Relaxed surfaces of Ni7Cu2 (P-3m1)

Miller indices refer to the conventional cell with roughly a = 2.5 Å, c = 18.2 Å. A slab's termination, or an adsorbate's site, needn't be the most stable one. Unless it was free, the lattice is the bulk crystal's, which may come from another functional.

A (01-13) slab (12 Cu and 42 Ni atoms, net moment 31.2 μB), relaxed in r2SCAN:
54
Lattice="2.4702 0 0 -1.2351 19.3149 0 0 0 24.278" pbc="T T F"
Cu 0 7.102 7.003
Cu 1.235 9.336 7.006
Ni 1.235 0.697 7.147
Ni 0 2.82 7.138
Ni 1.235 4.923 7.121
Ni 0 11.549 7.134
Ni 1.235 13.652 7.152
Ni 0 15.77 7.156
Ni 1.235 17.89 7.16
Cu 1.235 7.829 9.041
Ni 0 1.41 9.129
Ni 1.235 3.538 9.115
Ni 0 5.663 9.095
Cu 0 10.024 9.073
Ni 1.235 12.212 9.12
Ni 0 14.342 9.141
Ni 1.235 16.469 9.146
Ni 0 18.595 9.138
Ni 1.235 2.125 11.133
Ni 0 4.249 11.108
Ni 1.235 6.368 11.106
Cu 0 8.544 11.098
Cu 1.235 10.755 11.127
Ni 0 12.94 11.15
Ni 1.235 15.048 11.149
Ni 0 17.176 11.147
Ni -1.235 19.312 11.132
Ni 1.235 0.714 13.146
Ni 0 2.85 13.131
Ni 1.235 4.978 13.129
Ni 0 7.086 13.128
Ni 1.235 17.9 13.145
Cu 1.235 9.27 13.151
Cu 0 11.482 13.18
Ni 1.235 13.658 13.172
Ni 0 15.776 13.17
Ni 0 1.431 15.14
Ni 1.235 3.557 15.132
Ni 0 5.684 15.137
Ni 0 18.616 15.149
Ni 1.235 7.814 15.158
Cu 0 10.002 15.205
Cu 1.235 12.196 15.237
Ni 0 14.362 15.183
Ni 1.235 16.487 15.163
Ni 0 0.014 17.131
Ni 1.235 2.135 17.118
Ni 0 4.256 17.122
Ni 1.235 6.374 17.126
Ni 0 8.477 17.144
Ni 0 17.205 17.14
Ni 1.235 15.103 17.157
Cu 1.235 10.69 17.272
Cu 0 12.923 17.275

A (0001) slab (2 Cu and 7 Ni atoms, net moment 4.7 μB), relaxed in r2SCAN:
9
Lattice="2.4702 0 0 -1.2351 2.1392 0 0 0 30.2614" pbc="T T F"
Cu 1.235 0.713 7.097
Ni 0 0 9.141
Ni 0 1.426 11.133
Ni 1.235 0.713 13.129
Ni 0 0 15.131
Ni 0 1.426 17.133
Ni 1.235 0.713 19.129
Ni 0 0 21.121
Cu 0 1.426 23.164

A (10-16) slab (12 Cu and 42 Ni atoms, net moment 30.6 μB), relaxed in r2SCAN:
54
Lattice="2.4702 0 0 0 22.2851 0 0 0 22.9697" pbc="T T F"
Cu 0 7.423 7.018
Cu 0 9.983 7.041
Ni 0 4.843 7.125
Ni 0 2.421 7.203
Ni 0 12.489 7.189
Ni 0 14.935 7.197
Ni 0 17.382 7.215
Ni 0 19.827 7.224
Ni 0 22.267 7.216
Ni 1.235 3.672 8.839
Cu 1.235 6.192 8.78
Cu 1.235 8.715 8.773
Ni 1.235 11.214 8.816
Ni 1.235 1.21 8.889
Ni 1.235 13.686 8.857
Ni 1.235 16.146 8.872
Ni 1.235 18.603 8.891
Ni 1.235 21.056 8.896
Ni 0 2.448 10.619
Cu 0 4.956 10.593
Cu 0 7.478 10.579
Ni 0 9.974 10.581
Ni 0 12.425 10.582
Ni 0 14.897 10.605
Ni 0 17.363 10.628
Ni 0 19.83 10.649
Ni 0 0.002 10.654
Ni 1.235 11.194 12.316
Ni 1.235 13.651 12.321
Ni 1.235 16.118 12.342
Ni 1.235 1.222 12.389
Cu 1.235 3.718 12.391
Cu 1.235 6.24 12.376
Ni 1.235 8.748 12.351
Ni 1.235 18.584 12.364
Ni 1.235 21.056 12.388
Ni 0 7.524 14.131
Ni 0 9.986 14.081
Ni 0 12.425 14.074
Ni 0 14.878 14.078
Ni 0 17.335 14.098
Ni 0 19.795 14.113
Cu 0 2.481 14.197
Cu 0 5.004 14.189
Ni 0 22.267 14.153
Ni 1.235 13.654 15.746
Ni 1.235 6.353 15.845
Ni 1.235 8.775 15.766
Ni 1.235 11.214 15.754
Ni 1.235 16.099 15.755
Ni 1.235 18.546 15.772
Ni 1.235 20.992 15.78
Cu 1.235 1.213 15.928
Cu 1.235 3.773 15.952

A (01-12) slab (10 Cu and 35 Ni atoms, net moment 25.8 μB), relaxed in r2SCAN:
45
Lattice="2.4702 0 0 0 18.7132 0 0 0 24.3379" pbc="T T F"
Cu 0 10.351 7.073
Ni 1.235 12.468 7.401
Ni 0 14.52 7.641
Ni 1.235 16.608 7.857
Ni 0 18.703 8.065
Ni 1.235 2.09 8.265
Ni 0 4.197 8.469
Ni 1.235 6.281 8.672
Cu 0 8.455 8.742
Cu 1.235 10.657 9.145
Ni 0 12.852 9.452
Ni 1.235 14.965 9.69
Ni 0 17.078 9.902
Ni 1.235 0.481 10.103
Ni 0 2.598 10.308
Ni 1.235 4.713 10.513
Ni 0 6.829 10.706
Cu 1.235 8.979 10.933
Cu 0 11.184 11.266
Ni 1.235 13.358 11.542
Ni 0 15.457 11.765
Ni 1.235 17.576 11.963
Ni 0 0.978 12.169
Ni 1.235 3.094 12.375
Ni 0 5.213 12.573
Ni 1.235 7.312 12.796
Cu 0 9.486 13.072
Cu 1.235 11.69 13.405
Ni 0 13.84 13.632
Ni 1.235 15.957 13.825
Ni 0 18.072 14.03
Ni 1.235 1.475 14.235
Ni 0 3.592 14.436
Ni 1.235 5.704 14.648
Ni 0 7.818 14.886
Cu 1.235 10.013 15.193
Cu 0 12.215 15.596
Ni 1.235 14.389 15.666
Ni 0 16.472 15.869
Ni 1.235 18.579 16.073
Ni 0 1.966 16.273
Ni 1.235 4.061 16.481
Ni 0 6.15 16.697
Ni 1.235 8.202 16.936
Cu 0 10.319 17.265

A (01-15) slab (12 Cu and 42 Ni atoms, net moment 31.2 μB), relaxed in r2SCAN:
54
Lattice="2.4702 0 0 -1.2351 21.1255 0 0 0 26.607" pbc="T T F"
Cu 1.235 7.106 7.059
Ni 0 5.03 7.499
Ni 1.235 3.006 7.928
Ni 0 0.948 8.354
Cu 0 8.36 8.798
Ni 0 20.011 8.787
Ni 1.235 17.949 9.198
Ni 1.235 6.22 9.297
Ni 0 15.893 9.613
Ni 0 4.129 9.723
Ni 1.235 13.849 9.99
Ni 1.235 2.05 10.157
Cu 0 11.681 10.232
Cu 1.235 9.522 10.594
Ni 1.235 21.094 10.584
Ni 0 19.019 11.016
Ni 0 7.362 11.093
Ni 1.235 16.94 11.434
Ni 1.235 5.256 11.514
Ni 0 14.858 11.826
Ni 0 3.164 11.97
Cu 1.235 12.71 12.177
Ni 1.235 1.07 12.391
Cu 0 10.553 12.519
Ni 1.235 20.103 12.837
Ni 1.235 8.427 12.924
Ni 0 6.358 13.349
Ni 0 18.017 13.258
Ni 1.235 15.948 13.683
Ni 1.235 4.272 13.77
Cu 0 13.822 14.088
Ni 0 2.179 14.216
Cu 1.235 11.665 14.429
Ni 1.235 0.085 14.637
Ni 0 9.517 14.781
Ni 1.235 19.118 15.093
Ni 1.235 7.435 15.173
Ni 0 17.013 15.514
Ni 0 5.356 15.591
Ni 1.235 3.281 16.023
Cu 1.235 14.853 16.013
Ni 0 1.199 16.45
Cu 0 12.694 16.375
Ni 1.235 10.526 16.617
Ni 0 20.246 16.884
Ni 0 8.482 16.994
Ni 1.235 18.155 17.31
Ni 1.235 6.425 17.409
Ni 0 4.364 17.82
Cu 0 16.015 17.809
Ni 1.235 2.302 18.253
Ni 0 0.243 18.679
Ni 0 19.344 19.108
Cu 1.235 17.269 19.548

A (10-14) slab (12 Cu and 42 Ni atoms, net moment 30.6 μB), relaxed in r2SCAN:
54
Lattice="2.4702 0 0 0 20.1271 0 0 0 25.5787" pbc="T T F"
Ni 0 2.957 7.227
Ni 1.235 11.987 7.462
Ni 0 0.574 7.631
Cu 1.235 9.508 7.682
Cu 1.235 7.007 8.066
Ni 0 18.325 8.06
Ni 1.235 4.516 8.528
Ni 0 15.921 8.466
Ni 0 13.523 8.778
Ni 1.235 2.089 9.073
Ni 0 11.032 9.237
Ni 1.235 19.812 9.501
Cu 0 8.565 9.605
Ni 1.235 17.403 9.915
Cu 0 6.085 10.015
Ni 1.235 14.981 10.304
Ni 0 3.632 10.51
Ni 1.235 12.56 10.722
Ni 0 1.203 11.004
Ni 1.235 10.122 11.172
Ni 0 18.913 11.44
Cu 1.235 7.664 11.588
Ni 0 16.499 11.842
Cu 1.235 5.192 12.011
Ni 0 14.067 12.221
Ni 1.235 2.725 12.455
Ni 0 11.636 12.643
Ni 1.235 0.306 12.936
Ni 0 9.216 13.124
Ni 1.235 18.002 13.358
Cu 0 6.749 13.568
Ni 1.235 15.57 13.737
Cu 0 4.278 13.99
Ni 1.235 13.155 14.139
Ni 0 1.82 14.406
Ni 1.235 10.738 14.575
Ni 0 19.509 14.856
Ni 1.235 8.309 15.068
Ni 0 17.087 15.275
Cu 1.235 5.857 15.564
Ni 0 14.665 15.664
Cu 1.235 3.377 15.974
Ni 0 12.257 16.078
Ni 1.235 0.91 16.341
Ni 0 9.853 16.506
Ni 1.235 18.545 16.801
Ni 0 7.426 17.05
Ni 1.235 16.147 17.113
Cu 0 4.934 17.513
Ni 1.235 13.744 17.519
Cu 0 2.434 17.896
Ni 1.235 11.367 17.948
Ni 0 20.082 18.117
Ni 1.235 8.985 18.352

A (10-10) slab (10 Cu and 35 Ni atoms, net moment 25.8 μB), relaxed in r2SCAN:
45
Lattice="2.4702 0 0 0 18.2175 0 0 0 26.9754" pbc="T T F"
Ni 0 12.342 7.273
Ni 1.235 14.275 7.909
Cu 0 10.17 8.475
Ni 0 16.228 8.605
Ni 1.235 12.183 9.284
Ni 1.235 18.214 9.276
Cu 0 8.065 9.828
Ni 0 1.989 9.941
Ni 0 14.192 10.015
Ni 1.235 3.989 10.612
Cu 1.235 10.119 10.622
Ni 1.235 16.204 10.694
Ni 0 5.981 11.24
Ni 0 -0.001 11.372
Ni 0 12.196 11.427
Ni 1.235 2.017 12.041
Cu 1.235 8.037 11.982
Ni 1.235 14.193 12.138
Ni 0 4.028 12.718
Cu 0 10.136 12.802
Ni 0 16.206 12.811
Ni 1.235 6.026 13.399
Ni 1.235 0 13.488
Ni 1.235 12.192 13.576
Ni 0 2.011 14.164
Cu 0 8.082 14.173
Ni 0 14.189 14.257
Ni 1.235 4.024 14.837
Ni 1.235 16.2 14.934
Cu 1.235 10.181 14.993
Ni 0 6.021 15.549
Ni 0 0.001 15.604
Ni 0 12.237 15.735
Ni 1.235 2.014 16.281
Cu 1.235 8.099 16.353
Ni 1.235 14.228 16.363
Ni 0 4.025 16.96
Ni 0 16.228 17.035
Cu 0 10.152 17.147
Ni 1.235 0.003 17.7
Ni 1.235 6.035 17.692
Ni 0 1.989 18.37
Cu 0 8.048 18.501
Ni 1.235 3.942 19.066
Ni 0 5.875 19.702

A (10-17) slab (14 Cu and 49 Ni atoms, net moment 35.2 μB), relaxed in r2SCAN:
63
Lattice="2.4702 0 0 1.2351 23.5821 0 0 0 25.4788" pbc="T T F"
Cu 2.47 7.086 7.02
Ni 2.47 9.529 7.33
Ni 2.47 11.944 7.525
Ni 2.47 14.373 7.727
Ni 2.47 16.801 7.918
Ni 2.47 19.224 8.086
Ni 2.47 21.649 8.246
Ni 1.235 0.479 8.337
Cu 1.235 3.044 8.394
Cu 1.235 5.574 8.534
Ni 1.235 8.103 8.856
Ni 1.235 10.571 9.088
Ni 1.235 13.019 9.289
Ni 1.235 15.46 9.495
Ni 1.235 17.9 9.681
Ni 1.235 20.324 9.846
Ni 1.235 22.778 9.967
Cu 2.47 1.71 10.08
Cu 2.47 4.231 10.232
Ni 2.47 6.707 10.475
Ni 2.47 9.163 10.696
Ni 2.47 11.636 10.919
Ni 2.47 14.094 11.136
Ni 2.47 16.548 11.339
Ni 2.47 18.996 11.528
Ni 2.47 21.433 11.659
Cu 1.235 0.348 11.806
Cu 1.235 2.862 11.96
Ni 1.235 5.342 12.132
Ni 1.235 7.788 12.313
Ni 1.235 10.246 12.518
Ni 1.235 12.715 12.739
Ni 1.235 15.184 12.961
Ni 1.235 17.642 13.166
Ni 1.235 20.088 13.347
Cu 1.235 22.568 13.519
Cu 2.47 1.499 13.673
Ni 2.47 3.997 13.819
Ni 2.47 6.434 13.951
Ni 2.47 8.882 14.14
Ni 2.47 11.336 14.343
Ni 2.47 13.793 14.559
Ni 2.47 16.266 14.783
Ni 2.47 18.723 15.004
Cu 2.47 21.199 15.246
Cu 1.235 0.138 15.399
Ni 1.235 2.652 15.512
Ni 1.235 5.106 15.633
Ni 1.235 7.53 15.798
Ni 1.235 9.97 15.984
Ni 1.235 12.411 16.19
Ni 1.235 14.859 16.39
Ni 1.235 17.326 16.623
Cu 1.235 19.856 16.945
Ni 2.47 1.368 17.142
Cu 1.235 22.386 17.085
Ni 2.47 3.781 17.233
Ni 2.47 6.206 17.393
Ni 2.47 8.629 17.561
Ni 2.47 11.056 17.751
Ni 2.47 13.486 17.954
Ni 2.47 15.9 18.149
Cu 2.47 18.343 18.459

A (10-15) slab (12 Cu and 42 Ni atoms, net moment 30.4 μB), relaxed in r2SCAN with the first 20 atoms held:
54
Lattice="2.4702 0 0 1.2351 21.1255 0 0 0 24.9939" pbc="T T F"
Ni 2.47 0.285 10.545
Ni 1.235 18.959 10.76
Ni 1.235 16.508 10.974
Ni 1.235 14.061 11.191
Ni 1.235 11.621 11.412
Cu 1.235 9.12 11.598
Cu 1.235 6.59 11.766
Ni 1.235 4.089 11.952
Ni 1.235 1.649 12.173
Ni 2.47 20.327 12.39
Ni 2.47 17.876 12.604
Ni 2.47 15.425 12.819
Ni 2.47 12.978 13.036
Ni 2.47 10.537 13.257
Cu 2.47 8.037 13.442
Cu 2.47 5.507 13.611
Ni 2.47 3.006 13.796
Ni 2.47 0.566 14.018
Ni 1.235 19.244 14.234
Ni 1.235 16.793 14.449
Ni 1.235 21.069 7.196
Ni 1.235 18.65 7.364
Ni 1.235 16.234 7.571
Ni 1.235 13.804 7.791
Cu 1.235 11.318 7.862
Cu 1.235 8.79 8.037
Ni 1.235 6.238 8.326
Ni 1.235 3.815 8.568
Ni 1.235 1.38 8.66
Ni 2.47 20.026 8.94
Ni 2.47 17.579 9.133
Ni 2.47 15.141 9.345
Ni 2.47 12.692 9.536
Cu 2.47 10.211 9.704
Cu 2.47 7.699 9.886
Ni 2.47 5.181 10.104
Ni 2.47 2.708 10.316
Ni 1.235 14.357 14.682
Ni 1.235 11.91 14.879
Ni 1.235 9.445 15.107
Cu 1.235 6.928 15.324
Cu 1.235 4.418 15.505
Ni 1.235 1.94 15.667
Ni 2.47 20.619 15.859
Ni 2.47 18.168 16.049
Ni 2.47 15.694 16.33
Ni 2.47 13.267 16.442
Ni 2.47 10.819 16.643
Ni 2.47 8.392 16.885
Cu 2.47 5.837 17.173
Cu 2.47 3.308 17.345
Ni 2.47 0.819 17.417
Ni 1.235 19.532 17.631
Ni 1.235 17.123 17.796

A (10-12) slab (10 Cu and 35 Ni atoms, net moment 25.5 μB), relaxed in r2SCAN:
45
Lattice="2.4702 0 0 0 18.7132 0 0 0 25.213" pbc="T T F"
Ni 0 11.948 7.247
Ni 0 1.29 7.68
Cu 0 9.568 7.954
Ni 1.235 13.695 8.293
Ni 0 17.75 8.538
Ni 1.235 3.072 8.71
Cu 0 7.204 8.819
Ni 1.235 11.366 9.182
Ni 0 15.483 9.338
Ni 1.235 0.805 9.66
Ni 0 4.865 9.758
Cu 1.235 9.036 10.029
Ni 0 13.171 10.33
Ni 1.235 17.238 10.536
Ni 0 2.614 10.775
Cu 1.235 6.702 10.914
Ni 0 10.873 11.264
Ni 1.235 14.97 11.422
Ni 0 0.325 11.723
Ni 1.235 4.411 11.857
Cu 0 8.559 12.159
Ni 1.235 12.669 12.379
Ni 0 16.757 12.606
Ni 1.235 2.131 12.834
Cu 0 6.241 13.054
Ni 1.235 10.389 13.356
Ni 0 14.476 13.49
Ni 1.235 18.543 13.791
Ni 0 3.927 13.949
Cu 1.235 8.098 14.299
Ni 0 12.186 14.438
Ni 1.235 16.276 14.677
Ni 0 1.63 14.883
Cu 1.235 5.764 15.184
Ni 0 9.935 15.455
Ni 1.235 13.995 15.553
Ni 0 18.03 15.875
Ni 1.235 3.435 16.031
Cu 0 7.596 16.394
Ni 1.235 11.729 16.502
Ni 0 15.763 16.675
Ni 1.235 1.105 16.92
Cu 0 5.232 17.259
Ni 0 13.51 17.533
Ni 0 2.853 17.966

A (10-15) slab (12 Cu and 42 Ni atoms, net moment 30.2 μB), relaxed in r2SCAN:
54
Lattice="2.4702 0 0 1.2351 21.1255 0 0 0 25.04" pbc="T T F"
Cu 1.235 6.509 7.046
Ni 1.235 4.003 7.342
Ni 1.235 1.612 7.607
Ni 2.47 20.315 7.814
Ni 2.47 17.886 8.019
Ni 2.47 15.456 8.21
Ni 2.47 13.02 8.388
Cu 2.47 8.083 8.55
Ni 2.47 10.589 8.562
Cu 2.47 5.505 8.878
Ni 2.47 2.99 9.137
Ni 2.47 0.543 9.387
Ni 1.235 19.244 9.586
Ni 1.235 16.807 9.785
Ni 1.235 14.36 9.96
Ni 1.235 11.905 10.143
Ni 1.235 9.436 10.285
Cu 1.235 6.971 10.501
Cu 1.235 4.429 10.763
Ni 1.235 1.917 11.005
Ni 2.47 20.611 11.242
Ni 2.47 18.173 11.44
Ni 2.47 15.718 11.617
Ni 2.47 13.259 11.787
Ni 2.47 10.797 11.96
Ni 2.47 8.37 12.168
Cu 2.47 5.877 12.398
Cu 2.47 3.334 12.642
Ni 2.47 0.841 12.872
Ni 1.235 19.54 13.08
Ni 1.235 17.078 13.253
Ni 1.235 14.619 13.424
Ni 1.235 12.163 13.6
Ni 1.235 9.726 13.798
Ni 1.235 7.294 14.035
Cu 1.235 4.782 14.277
Cu 1.235 2.241 14.539
Ni 2.47 20.901 14.755
Ni 2.47 18.431 14.897
Ni 2.47 15.976 15.08
Ni 2.47 13.529 15.255
Ni 2.47 11.092 15.454
Ni 2.47 8.668 15.653
Ni 2.47 6.221 15.903
Cu 2.47 3.706 16.162
Cu 2.47 1.128 16.49
Ni 1.235 19.748 16.478
Ni 1.235 17.316 16.652
Ni 1.235 14.881 16.83
Ni 1.235 12.451 17.021
Ni 1.235 10.022 17.226
Ni 1.235 7.599 17.433
Ni 1.235 5.208 17.698
Cu 1.235 2.702 17.994

A (10-18) slab (14 Cu and 49 Ni atoms, net moment 35.4 μB), relaxed in r2SCAN:
63
Lattice="2.4702 0 0 0 24.9952 0 0 0 26.2175" pbc="T T F"
Cu 0 6.604 7.032
Ni 0 9.027 7.486
Ni 0 11.423 7.851
Ni 0 13.828 8.228
Cu 1.235 5.037 8.49
Ni 0 16.234 8.598
Ni 1.235 7.513 8.924
Ni 0 18.633 8.942
Ni 1.235 9.94 9.316
Ni 0 21.028 9.259
Ni 0 23.413 9.497
Cu 0 0.957 9.693
Ni 1.235 12.363 9.688
Cu 0 3.477 9.969
Ni 1.235 14.782 10.07
Ni 0 5.976 10.441
Ni 1.235 17.203 10.437
Ni 0 8.423 10.829
Ni 1.235 19.61 10.78
Ni 1.235 22.039 11.054
Ni 0 10.87 11.217
Cu 1.235 24.525 11.311
Cu 1.235 2.031 11.594
Ni 0 13.303 11.606
Ni 1.235 4.486 11.962
Ni 0 15.737 11.987
Ni 1.235 6.927 12.334
Ni 0 18.169 12.357
Ni 1.235 9.37 12.716
Ni 0 20.594 12.669
Cu 0 23.064 12.971
Ni 1.235 11.813 13.109
Cu 0 0.562 13.247
Ni 0 3.032 13.548
Ni 1.235 14.256 13.501
Ni 0 5.457 13.86
Ni 1.235 16.699 13.884
Ni 0 7.889 14.23
Ni 1.235 19.14 14.255
Ni 0 10.323 14.612
Cu 1.235 21.595 14.624
Cu 1.235 24.096 14.907
Ni 0 12.756 15
Ni 1.235 1.587 15.164
Ni 1.235 4.016 15.437
Ni 0 15.202 15.388
Ni 1.235 6.422 15.781
Ni 0 17.65 15.777
Ni 1.235 8.843 16.147
Cu 0 20.149 16.248
Ni 1.235 11.263 16.53
Cu 0 22.669 16.525
Ni 0 0.213 16.721
Ni 1.235 13.685 16.902
Ni 0 2.598 16.958
Ni 0 4.992 17.275
Ni 1.235 16.113 17.294
Ni 0 7.392 17.619
Cu 1.235 18.588 17.727
Ni 0 9.797 17.989
Ni 0 12.203 18.367
Ni 0 14.598 18.731
Cu 0 17.022 19.185

A (1 0 -1 10) slab (16 Cu and 56 Ni atoms, net moment 39.9 μB), relaxed in r2SCAN:
72
Lattice="2.4702 0 0 0 28.0982 0 0 0 28.7255" pbc="T T F"
Cu 0 5.746 7.054
Ni 0 8.105 7.787
Cu 1.235 4.024 8.325
Ni 0 10.436 8.434
Ni 1.235 6.435 9.033
Ni 0 12.773 9.091
Cu 0 2.345 9.664
Ni 1.235 8.794 9.714
Ni 0 15.113 9.74
Ni 0 4.747 10.368
Ni 1.235 11.149 10.373
Ni 0 17.45 10.365
Cu 1.235 0.662 11.013
Ni 0 7.111 11.038
Ni 1.235 13.501 11.032
Ni 0 19.776 10.955
Ni 0 22.1 11.423
Ni 1.235 3.067 11.701
Ni 0 9.486 11.716
Ni 1.235 15.857 11.682
Cu 0 24.572 11.843
Ni 1.235 18.203 12.307
Cu 0 27.053 12.341
Ni 1.235 5.44 12.357
Ni 0 11.853 12.389
Ni 1.235 20.581 12.855
Ni 0 1.388 13.044
Ni 1.235 7.82 13.024
Ni 0 14.222 13.048
Cu 1.235 23.004 13.35
Ni 0 3.784 13.686
Ni 1.235 10.199 13.71
Ni 0 16.593 13.702
Cu 1.235 25.454 13.831
Ni 0 6.162 14.343
Ni 0 18.974 14.303
Ni 1.235 12.574 14.383
Ni 1.235 27.861 14.423
Cu 0 21.38 14.894
Ni 1.235 2.143 15.024
Ni 0 8.538 15.015
Ni 1.235 14.952 15.04
Cu 0 23.83 15.375
Ni 1.235 4.515 15.677
Ni 0 10.917 15.701
Ni 1.235 17.349 15.682
Ni 0 26.254 15.871
Ni 1.235 6.884 16.336
Ni 0 0.534 16.418
Ni 0 13.297 16.368
Cu 1.235 19.782 16.384
Cu 1.235 22.262 16.883
Ni 0 2.88 17.044
Ni 1.235 9.251 17.01
Ni 0 15.669 17.025
Ni 1.235 24.735 17.303
Ni 0 5.236 17.694
Ni 1.235 11.626 17.687
Cu 0 18.075 17.712
Ni 1.235 27.059 17.771
Ni 1.235 1.287 18.36
Ni 0 7.587 18.353
Ni 1.235 13.989 18.358
Ni 1.235 3.623 18.985
Ni 0 9.942 19.012
Cu 1.235 16.392 19.061
Ni 1.235 5.964 19.635
Ni 0 12.301 19.693
Ni 1.235 8.301 20.291
Cu 0 14.712 20.401
Ni 1.235 10.632 20.939
Cu 1.235 12.99 21.672

A (01-11) slab (10 Cu and 35 Ni atoms, net moment 25.6 μB), relaxed in r2SCAN with the first 17 atoms held:
45
Lattice="2.4702 0 0 -1.2351 18.3427 0 0 0 24.5313" pbc="T T F"
Ni 1.235 14.697 10.37
Ni 0 6.456 10.62
Ni 0 16.767 10.845
Cu 1.235 8.588 11.087
Ni 0 0.499 11.319
Cu 0 10.753 11.551
Ni 1.235 2.573 11.794
Ni 1.235 12.885 12.019
Ni 0 4.644 12.269
Ni 0 14.946 12.495
Ni 1.235 6.706 12.744
Ni 1.235 17.017 12.97
Cu 0 8.837 13.212
Ni 1.235 0.748 13.444
Cu 1.235 11.002 13.676
Ni 0 2.823 13.918
Ni 0 13.134 14.143
Ni 0 0.066 7.206
Cu 0 10.33 7.325
Ni 1.235 2.089 7.594
Ni 1.235 12.414 7.829
Ni 0 4.138 8.067
Ni 0 14.438 8.283
Ni 1.235 6.173 8.526
Ni 1.235 16.492 8.698
Cu 0 8.304 8.845
Ni 1.235 0.221 9.222
Cu 1.235 10.445 9.414
Ni 0 2.318 9.691
Ni 0 12.612 9.902
Ni 1.235 4.393 10.155
Ni 1.235 4.897 14.388
Ni 1.235 15.203 14.596
Ni 0 6.983 14.857
Ni 0 17.3 15.067
Cu 1.235 9.146 15.349
Ni 0 1.032 15.588
Cu 0 11.285 15.918
Ni 1.235 3.085 16.011
Ni 1.235 13.42 16.231
Ni 0 5.142 16.477
Ni 0 15.445 16.695
Ni 1.235 7.166 16.929
Ni 1.235 17.468 17.088
Cu 0 9.251 17.436

A (01-16) slab (12 Cu and 42 Ni atoms, net moment 31.2 μB), relaxed in r2SCAN:
54
Lattice="2.4702 0 0 0 22.2851 0 0 0 27.5058" pbc="T T F"
Cu 1.235 6.781 7.083
Ni 0 4.746 7.687
Ni 1.235 2.765 8.284
Cu 0 8.156 8.727
Ni 0 0.75 8.88
Ni 1.235 6.067 9.385
Ni 1.235 21.017 9.481
Ni 0 4.027 9.981
Ni 0 18.996 10.066
Cu 1.235 9.453 10.443
Ni 1.235 1.997 10.587
Ni 1.235 16.984 10.647
Ni 0 7.363 11.08
Ni 0 14.99 11.212
Ni 0 22.242 11.184
Cu 1.235 12.866 11.64
Ni 1.235 5.31 11.674
Ni 1.235 20.208 11.786
Cu 0 10.746 12.156
Ni 0 3.266 12.3
Ni 0 18.169 12.38
Ni 1.235 8.629 12.804
Ni 1.235 1.212 12.892
Ni 1.235 16.128 12.96
Ni 0 6.586 13.403
Cu 0 14.044 13.508
Ni 0 21.445 13.508
Ni 1.235 4.536 13.998
Cu 1.235 11.938 13.998
Ni 1.235 19.396 14.103
Ni 0 9.854 14.546
Ni 0 2.484 14.614
Ni 0 17.352 14.702
Ni 1.235 7.813 15.126
Ni 1.235 0.431 15.206
Cu 1.235 15.235 15.35
Ni 0 5.773 15.72
Ni 0 20.672 15.832
Cu 0 13.116 15.866
Ni 1.235 3.739 16.322
Ni 1.235 10.992 16.293
Ni 1.235 18.619 16.425
Ni 0 1.7 16.919
Ni 0 8.998 16.858
Cu 0 16.528 17.063
Ni 1.235 6.985 17.44
Ni 1.235 21.955 17.525
Ni 0 4.965 18.025
Ni 0 19.914 18.121
Ni 1.235 2.947 18.626
Cu 1.235 17.826 18.779
Ni 0 0.931 19.222
Ni 1.235 21.235 19.819
Cu 0 19.201 20.423

A (10-19) slab (14 Cu and 49 Ni atoms, net moment 35.2 μB), relaxed in r2SCAN:
63
Lattice="2.4702 0 0 1.2351 26.5059 0 0 0 26.8304" pbc="T T F"
Cu 2.47 6.156 7.026
Ni 2.47 8.551 7.624
Ni 2.47 10.92 8.139
Cu 1.235 4.505 8.391
Ni 2.47 13.296 8.671
Ni 1.235 6.953 8.965
Ni 2.47 15.675 9.203
Ni 1.235 9.349 9.507
Ni 2.47 18.046 9.713
Cu 2.47 2.897 9.818
Ni 1.235 11.74 10.034
Ni 2.47 20.406 10.189
Ni 2.47 5.338 10.39
Ni 2.47 22.754 10.547
Ni 1.235 14.127 10.571
Cu 2.47 25.252 10.847
Ni 2.47 7.739 10.924
Ni 1.235 16.518 11.103
Cu 1.235 1.254 11.226
Ni 2.47 10.151 11.465
Ni 1.235 18.898 11.613
Ni 1.235 3.723 11.809
Ni 2.47 12.551 12.009
Ni 1.235 21.306 12.047
Ni 1.235 6.149 12.336
Cu 1.235 23.756 12.425
Ni 2.47 14.952 12.546
Cu 1.235 26.233 12.788
Ni 1.235 8.56 12.868
Ni 2.47 17.358 13.081
Ni 2.47 2.164 13.264
Ni 1.235 10.967 13.415
Ni 2.47 19.77 13.567
Ni 2.47 4.576 13.749
Ni 1.235 13.374 13.962
Cu 2.47 22.207 14.043
Ni 2.47 6.982 14.284
Cu 2.47 24.684 14.406
Ni 1.235 15.785 14.495
Ni 1.235 0.628 14.783
Ni 2.47 9.383 14.822
Ni 1.235 18.211 15.022
Ni 1.235 3.036 15.217
Ni 2.47 11.783 15.365
Cu 1.235 20.68 15.604
Ni 1.235 5.416 15.727
Ni 2.47 14.195 15.906
Cu 1.235 23.188 15.983
Ni 1.235 7.807 16.259
Ni 1.235 25.686 16.284
Ni 2.47 16.596 16.44
Ni 2.47 1.528 16.641
Ni 1.235 10.194 16.797
Cu 2.47 19.037 17.013
Ni 2.47 3.888 17.118
Ni 1.235 12.585 17.323
Ni 2.47 6.259 17.627
Ni 1.235 14.981 17.865
Ni 2.47 8.638 18.159
Cu 1.235 17.429 18.44
Ni 2.47 11.014 18.691
Ni 2.47 13.383 19.207
Cu 2.47 15.778 19.804
